Relaxed structures from a DFT study of these cases:
- the reaction Si* + F* + CH3OH(g) → Si(OCH3)* + HF(g) at a top Si atom (originally bonded to 3 N and 1 F) on β-Si3N4(0001) with 6.0 F and 6.0 NH per nm²
- the reaction Si* + F* + Si(CH3)3(OCH3)(g) → Si(OCH3)* + SiF(CH3)3(g) at a top Si atom (originally bonded to 3 N and 1 F) on β-Si3N4(0001) with 6.0 F and 6.0 NH per nm²
- a top Si atom (originally bonded to 3 N and 1 F) carrying 1 OCH3 (the surface has 1 F fewer) on β-Si3N4(0001) with 6.0 F and 6.0 NH per nm²

They can include metastable forms and reference structures, such as a clean host or a free molecule. Learned potentials proposed many of the starting structures, and made any amorphous part.

A slab (CF8H30N60OSi45), relaxed in r2SCAN+rVV10 with the first 60 atoms held:
145
Lattice="13.1581 0 0 -6.5791 11.3953 0 0 0 27.5" pbc="T T F"
H 10.907 0.976 6
H 6.859 1.361 6
H 1.971 1.461 6
H 4.328 4.775 6
H 0.28 5.159 6
H 8.55 5.26 6
H -2.251 8.573 6
H 6.859 8.958 6
H 1.971 9.058 6
H 4.546 1.866 6.36
H -0.657 2.727 6.36
H 9.269 3.005 6.359
H -2.033 5.664 6.36
H 5.922 6.525 6.36
H 2.689 6.803 6.359
H 4.546 9.463 6.36
H -0.657 10.323 6.36
H -3.89 10.602 6.359
N 8.772 0 7.197
Si 10.487 0.212 7.197
Si 7.731 1.379 7.197
Si 1.52 2.207 7.197
N -0.203 2.392 7.197
N 4.609 2.426 7.197
N 8.752 2.779 7.197
N 2.193 3.798 7.197
Si 3.908 4.011 7.197
Si 1.152 5.177 7.197
Si 8.099 6.006 7.197
N -1.97 6.225 7.197
N 6.376 6.191 7.197
N 2.173 6.577 7.197
N -4.386 7.597 7.197
Si -2.672 7.809 7.197
Si 7.731 8.975 7.197
Si 1.52 9.804 7.197
N -0.203 9.989 7.197
N 4.609 10.023 7.197
N -4.406 10.375 7.197
N 4.386 0 8.649
N 10.985 1.02 8.649
N 1.97 1.372 8.649
N 6.783 1.406 8.649
Si 5.059 1.591 8.649
Si -1.152 2.42 8.649
Si 9.251 3.586 8.649
N -2.193 3.799 8.649
N 4.406 4.818 8.649
N 0.203 5.205 8.649
N 8.549 5.171 8.649
Si -1.52 5.389 8.649
Si 5.427 6.218 8.649
Si 2.672 7.384 8.649
N 4.386 7.597 8.649
N -2.173 8.617 8.649
N 1.97 8.969 8.649
N 6.782 9.003 8.649
Si 5.059 9.188 8.649
Si -1.152 10.017 8.649
Si -3.908 11.183 8.649
N 8.772 0 10.105
Si 10.489 0.202 10.092
Si 7.738 1.385 10.092
Si 1.511 2.209 10.099
N -0.218 2.388 10.103
N 4.622 2.415 10.104
N 8.755 2.793 10.103
N 2.194 3.797 10.102
Si 3.91 3.999 10.092
Si 1.161 5.181 10.091
Si 8.089 6.01 10.092
N -1.961 6.213 10.103
N 6.361 6.187 10.104
N 2.178 6.591 10.104
N -4.386 7.597 10.106
Si -2.67 7.798 10.091
Si 7.74 8.984 10.091
Si 1.51 9.808 10.092
N -0.218 9.985 10.104
N 4.62 10.012 10.105
N -4.402 10.391 10.102
N 10.951 1.028 11.536
N 1.986 1.396 11.546
N 6.791 1.37 11.536
N 4.376 4.824 11.535
N 0.212 5.171 11.532
N 8.573 5.195 11.535
N -2.205 8.622 11.536
N 1.995 8.995 11.535
N 6.793 8.97 11.536
Si 5.074 1.588 11.571
Si -1.161 2.408 11.568
Si 9.244 3.6 11.569
Si -1.502 5.386 11.568
Si 5.417 6.203 11.57
Si 2.664 7.398 11.57
Si 5.076 9.185 11.57
Si -1.163 10.003 11.57
Si -3.917 11.203 11.57
N 10.963 3.799 11.671
N 4.386 7.597 11.676
N -2.195 11.394 11.675
N -0.148 2.362 12.945
N 4.608 2.496 12.946
N 8.687 2.742 12.944
N 6.439 6.152 12.945
N -1.963 6.296 12.945
N 2.103 6.542 12.944
N -0.141 9.948 12.945
N 4.615 10.099 12.947
N -4.458 10.322 12.938
Si 10.462 0.231 12.979
Si 7.724 1.35 12.981
Si 1.546 2.203 13.017
Si 3.882 4.025 12.978
Si 1.15 5.142 12.974
Si 8.125 6.01 12.981
Si -2.692 7.823 12.979
Si 7.731 8.936 12.977
Si 1.545 9.814 12.979
N 8.771 0 13.133
N 2.194 3.797 13.117
N 8.775 7.588 13.137
H 4.554 1.949 13.797
H -0.622 2.641 13.796
H 9.116 3.036 13.812
H -1.936 5.772 13.811
H 5.969 6.374 13.814
H 2.548 6.82 13.81
H 4.605 9.561 13.805
H -0.605 10.198 13.809
H -3.948 10.566 13.777
F 4.342 4.873 14.25
F 10.924 1.064 14.26
F 6.77 1.326 14.257
O 2.051 1.396 14.345
F 0.189 5.116 14.25
F 8.621 5.189 14.256
F -2.238 8.669 14.254
F 6.775 8.925 14.256
F 2.049 8.997 14.253
H 0.384 0.214 14.785
C 1.166 0.787 15.285
H 1.753 0.117 15.915
H 0.706 1.547 15.922

A slab (CF8H30N60OSi45), relaxed in r2SCAN+rVV10 with the first 60 atoms held:
145
Lattice="13.1581 0 0 -6.5791 11.3953 0 0 0 27.5" pbc="T T F"
H 10.907 0.976 6
H 6.859 1.361 6
H 1.971 1.461 6
H 4.328 4.775 6
H 0.28 5.159 6
H 8.55 5.26 6
H -2.251 8.573 6
H 6.859 8.958 6
H 1.971 9.058 6
H 4.546 1.866 6.36
H -0.657 2.727 6.36
H 9.269 3.005 6.359
H -2.033 5.664 6.36
H 5.922 6.525 6.36
H 2.689 6.803 6.359
H 4.546 9.463 6.36
H -0.657 10.323 6.36
H -3.89 10.602 6.359
N 8.772 0 7.197
Si 10.487 0.212 7.197
Si 7.731 1.379 7.197
Si 1.52 2.207 7.197
N -0.203 2.392 7.197
N 4.609 2.426 7.197
N 8.752 2.779 7.197
N 2.193 3.798 7.197
Si 3.908 4.011 7.197
Si 1.152 5.177 7.197
Si 8.099 6.006 7.197
N -1.97 6.225 7.197
N 6.376 6.191 7.197
N 2.173 6.577 7.197
N -4.386 7.597 7.197
Si -2.672 7.809 7.197
Si 7.731 8.975 7.197
Si 1.52 9.804 7.197
N -0.203 9.989 7.197
N 4.609 10.023 7.197
N -4.406 10.375 7.197
N 4.386 0 8.649
N 10.985 1.02 8.649
N 1.97 1.372 8.649
N 6.783 1.406 8.649
Si 5.059 1.591 8.649
Si -1.152 2.42 8.649
Si 9.251 3.586 8.649
N -2.193 3.799 8.649
N 4.406 4.818 8.649
N 0.203 5.205 8.649
N 8.549 5.171 8.649
Si -1.52 5.389 8.649
Si 5.427 6.218 8.649
Si 2.672 7.384 8.649
N 4.386 7.597 8.649
N -2.173 8.617 8.649
N 1.97 8.969 8.649
N 6.782 9.003 8.649
Si 5.059 9.188 8.649
Si -1.152 10.017 8.649
Si -3.908 11.183 8.649
N 8.773 0 10.106
Si 10.49 0.203 10.092
Si 7.739 1.385 10.092
Si 1.511 2.208 10.099
N -0.217 2.386 10.103
N 4.624 2.418 10.102
N 8.755 2.794 10.104
N 2.193 3.797 10.105
Si 3.909 4.001 10.092
Si 1.159 5.183 10.092
Si 8.088 6.009 10.092
N -1.958 6.216 10.103
N 6.36 6.183 10.104
N 2.175 6.593 10.104
N -4.386 7.596 10.103
Si -2.67 7.8 10.092
Si 7.738 8.981 10.092
Si 1.51 9.808 10.092
N -0.218 9.983 10.104
N 4.623 10.013 10.104
N -4.404 10.389 10.103
N 10.952 1.03 11.537
N 1.994 1.396 11.547
N 6.793 1.372 11.535
N 4.37 4.827 11.536
N 0.211 5.173 11.534
N 8.573 5.196 11.535
N -2.211 8.628 11.537
N 1.995 8.997 11.536
N 6.789 8.954 11.533
Si 5.077 1.591 11.568
Si -1.161 2.411 11.569
Si 9.243 3.602 11.569
Si -1.505 5.39 11.569
Si 5.416 6.204 11.57
Si 2.662 7.401 11.57
Si 5.076 9.183 11.569
Si -1.164 10.005 11.57
Si -3.914 11.196 11.569
N 4.387 0.003 11.666
N -2.195 3.801 11.671
N 4.383 7.596 11.674
N -0.144 2.371 12.943
N 4.614 2.503 12.941
N 8.686 2.745 12.945
N 6.437 6.149 12.946
N -1.969 6.301 12.943
N 2.1 6.548 12.946
N -0.142 9.951 12.945
N 4.613 10.097 12.944
N -4.468 10.329 12.934
Si 10.465 0.231 12.979
Si 7.725 1.352 12.981
Si 1.55 2.207 13.002
Si 3.882 4.028 12.979
Si 1.146 5.149 12.977
Si 8.124 6.014 12.98
Si -2.696 7.831 12.983
Si 7.727 8.944 12.977
Si 1.545 9.817 12.98
N 8.773 0.002 13.134
N 2.19 3.804 13.134
N 8.77 7.593 13.133
H 4.551 1.947 13.786
H -0.616 2.647 13.795
H 9.117 3.038 13.812
H -1.942 5.778 13.81
H 5.969 6.378 13.813
H 2.543 6.831 13.811
H 4.624 9.568 13.806
H -0.61 10.19 13.81
H -4.189 10.758 13.809
F 10.931 1.064 14.26
F 6.77 1.329 14.258
O 2.075 1.359 14.305
F 4.341 4.87 14.256
F 0.189 5.125 14.257
F 8.622 5.195 14.255
F -2.229 8.66 14.262
F 6.775 8.94 14.258
F 2.045 9 14.256
C 1.558 1.67 15.6
H 0.561 1.239 15.724
H 1.51 2.752 15.758
H 2.228 1.238 16.342
